Relaxed crystal structures

Os4Al13 (C2/m), relaxed in r2SCAN:
{"group": "C2/m", "cell": {"a": 17.587, "b": 4.21, "c": 7.8, "beta": 115.98}, "sites": [["Os", "4i", 0.2055, 0, 0.7079], ["Os", "4i", 0.4906, 0, 0.1947], ["Al", "2a", 0, 0, 0], ["Al", "4i", 0.087, 0, 0.7959], ["Al", "4i", 0.0884, 0, 0.3656], ["Al", "4i", 0.241, 0, 0.3832], ["Al", "4i", 0.2948, 0, 0.0828], ["Al", "4i", 0.3701, 0, 0.8414], ["Al", "4i", 0.4145, 0, 0.432]]}

Os2Al3 (I4/mmm), relaxed in r2SCAN:
{"group": "I4/mmm", "cell": {"a": 3.106, "c": 14.167}, "sites": [["Al", "2a", 0, 0, 0], ["Os", "4e", 0.5, 0.5, 0.1068], ["Al", "4e", 0, 0, 0.1958]]}

Os3Al2 (I4/mmm), relaxed in r2SCAN:
{"group": "I4/mmm", "cell": {"a": 2.946, "c": 15.642}, "sites": [["Os", "2a", 0, 0, 0], ["Al", "4e", 0.5, 0.5, 0.0924], ["Os", "4e", 0, 0, 0.1969]]}

Os8Al9 (I4/mmm), relaxed in r2SCAN:
{"group": "I4/mmm", "cell": {"a": 3.027, "c": 50.179}, "sites": [["Al", "2a", 0, 0, 0], ["Os", "4e", 0.5, 0.5, 0.0296], ["Al", "4e", 0, 0, 0.0591], ["Os", "4e", 0.5, 0.5, 0.0887], ["Al", "4e", 0, 0, 0.1185], ["Os", "4e", 0.5, 0.5, 0.148], ["Al", "4e", 0, 0, 0.1778], ["Os", "4e", 0.5, 0.5, 0.2082], ["Al", "4e", 0, 0, 0.2342]]}

Os4Al5 (I4/mmm), relaxed in r2SCAN:
{"group": "I4/mmm", "cell": {"a": 3.052, "c": 26.211}, "sites": [["Al", "2a", 0, 0, 0], ["Os", "4e", 0.5, 0.5, 0.0565], ["Al", "4e", 0, 0, 0.1129], ["Os", "4e", 0.5, 0.5, 0.1707], ["Al", "4e", 0, 0, 0.2203]]}

Os9Al7 (Pm-3m), relaxed in r2SCAN:
{"group": "Pm-3m", "cell": {"a": 6.017}, "sites": [["Os", "1a", 0, 0, 0], ["Os", "8g", 0.2517, 0.2517, 0.2517], ["Al", "1b", 0.5, 0.5, 0.5], ["Al", "3c", 0, 0.5, 0.5], ["Al", "3d", 0.5, 0, 0]]}

Os4Al5 (I4/mmm), relaxed in r2SCAN:
{"group": "I4/mmm", "cell": {"a": 9.167, "c": 3.011}, "sites": [["Al", "2a", 0, 0, 0], ["Os", "8h", 0.3348, 0.3348, 0], ["Al", "8i", 0.3189, 0, 0]]}

OsAl (P4/nmm), relaxed in r2SCAN:
{"group": "P4/nmm", "origin": 2, "cell": {"a": 3.098, "c": 5.779}, "sites": [["Os", "2c", 0.25, 0.25, 0.1541], ["Al", "2c", 0.25, 0.25, 0.6308]]}

Os5Al4 (I4/mmm), relaxed in r2SCAN:
{"group": "I4/mmm", "cell": {"a": 2.964, "c": 27.765}, "sites": [["Os", "2a", 0, 0, 0], ["Al", "4e", 0.5, 0.5, 0.0544], ["Os", "4e", 0, 0, 0.1091], ["Al", "4e", 0.5, 0.5, 0.1606], ["Os", "4e", 0, 0, 0.221]]}
